Relaxed surfaces of CaLaSb2 (R-3m)

Miller indices refer to the conventional cell with roughly a = 4.6 Å, c = 22.5 Å. A slab's termination, or an adsorbate's site, needn't be the most stable one. Unless it was free, the lattice is the bulk crystal's, which may come from another functional.

A (10-17) slab (12 Ca, 12 La and 24 Sb atoms), relaxed in r2SCAN with the first 22 atoms held:
48
Lattice="4.71 0 0 0 23.7302 0 0 0 30.2539" pbc="T T F"
La 0 6.346 12.074
La 2.355 18.211 12.074
Sb 2.355 4.191 12.691
Sb 0 16.056 12.691
Ca 0 2.049 13.292
Ca 2.355 13.914 13.292
Sb 0 11.773 13.892
Sb 2.355 23.638 13.892
La 2.355 9.618 14.509
La 0 21.483 14.509
Sb 0 7.463 15.127
Sb 2.355 19.328 15.127
Ca 2.355 5.321 15.727
Ca 0 17.186 15.727
Sb 0 3.179 16.328
Sb 2.355 15.044 16.328
La 2.355 1.025 16.945
La 0 12.89 16.945
Sb 2.355 10.735 17.563
Sb 0 22.6 17.563
Ca 0 8.593 18.163
Ca 2.355 20.458 18.163
Ca 2.355 6.652 8.579
Ca 0 19.325 8.626
Sb 2.355 17.465 8.743
Sb 0 4.768 8.881
Sb 0 8.732 9.447
La 0 15.36 9.565
La 2.355 2.845 9.844
Sb 2.355 13.271 9.97
Sb 0 0.728 10.089
Ca 0 11.501 10.854
Ca 2.355 22.559 10.994
Sb 2.355 8.753 11.132
Sb 0 20.473 11.417
Sb 2.355 6.449 18.762
La 0 4.295 19.187
Sb 0 18.131 19.174
La 2.355 15.328 19.471
Sb 2.355 2.404 20.156
Sb 0 13.467 20.274
Ca 0 0.355 20.399
Ca 2.355 11.361 20.631
Sb 2.355 18.148 20.899
Sb 2.355 22.294 21.499
Sb 0 9.288 21.566
La 0 20.349 21.631
La 2.355 7.381 21.652
